Relaxed point defects in K2NbTaO6 (P4mm)

Each is one defect in a periodic cell, named by the atoms that it adds and removes. Nearby atoms may have rearranged, and its site needn't be the most stable one. Unless it was free, the lattice is the bulk crystal's, which may come from another functional.

One O vacancy (K16Nb8O47Ta8, charge +2), loosely relaxed in r2SCAN:
79
Lattice="-11.2662 0 0 0 -11.2662 0 -5.6331 -5.6331 8.0883" pbc="T T T"
Nb -11.244 -11.286 1.757
O -4.225 -9.833 1.943
O -1.431 -7.04 1.943
O -9.865 -4.194 1.941
O -7.071 -1.401 1.941
O -7.07 -9.84 1.954
O -9.86 -7.045 1.954
O -7.054 -7.028 1.979
O -4.232 -7.032 1.98
O -7.047 -4.217 1.967
O -4.237 -4.21 1.979
O -1.424 -4.194 1.955
O -4.219 -1.403 1.954
O -12.665 -12.629 2.085
O -9.888 -12.643 2.06
Nb -5.605 -11.298 2.063
O -12.661 -9.871 2.07
O -9.902 -9.866 2.083
Ta -8.42 -8.471 2.06
Ta -2.791 -8.475 2.064
Nb -11.234 -5.661 2.063
Nb -5.602 -5.662 2.058
Ta -8.419 -2.847 2.065
Ta -2.794 -2.846 2.06
K -5.624 -14.059 4.028
K -8.401 -11.275 4.022
O -5.643 -11.257 3.967
K -2.858 -11.273 4.022
K -5.626 -8.497 4.024
K -11.257 -8.408 4.022
O -8.44 -8.424 3.982
O -2.837 -8.428 3.978
K -14.034 -5.639 4.024
O -11.273 -5.621 3.967
K -8.472 -5.641 4.027
O -5.644 -5.622 3.995
K -11.254 -2.865 4.021
O -8.435 -2.829 3.98
O -2.841 -2.824 3.983
O -12.662 -12.628 5.902
O -9.893 -12.638 5.921
O -12.657 -9.874 5.924
O -9.903 -9.869 5.901
Nb -5.602 -5.661 5.934
O -7.069 -12.666 5.993
O -4.218 -12.669 6.006
O -7.069 -9.842 6.007
O -4.227 -9.833 5.988
O -12.698 -7.038 5.988
O -9.86 -7.045 6.006
O -7.056 -7.032 6.01
O -4.231 -7.034 6.018
O -12.689 -4.195 6.007
O -9.865 -4.195 5.993
O -7.05 -4.216 6.025
O -4.235 -4.21 6.01
Ta -14.054 -14.107 6.086
Ta -8.424 -14.108 6.097
Nb -5.604 -11.297 6.109
Ta -14.054 -8.477 6.092
Ta -8.424 -8.477 6.085
Nb -11.235 -5.662 6.109
Nb -11.245 -11.284 6.267
O -14.087 -14.068 8.021
O -8.457 -14.073 8.02
O -5.641 -11.256 8.013
O -14.077 -8.453 8.011
O -8.461 -8.442 8.021
O -11.275 -5.623 8.013
O -5.63 -5.637 8.009
K -11.254 -14.128 8.085
K -5.623 -14.052 8.056
K -14.107 -11.272 8.087
O -11.273 -11.258 8.078
K -8.403 -11.276 8.085
K -5.621 -8.501 8.051
K -11.257 -8.424 8.087
K -14.031 -5.643 8.051
K -8.479 -5.641 8.056
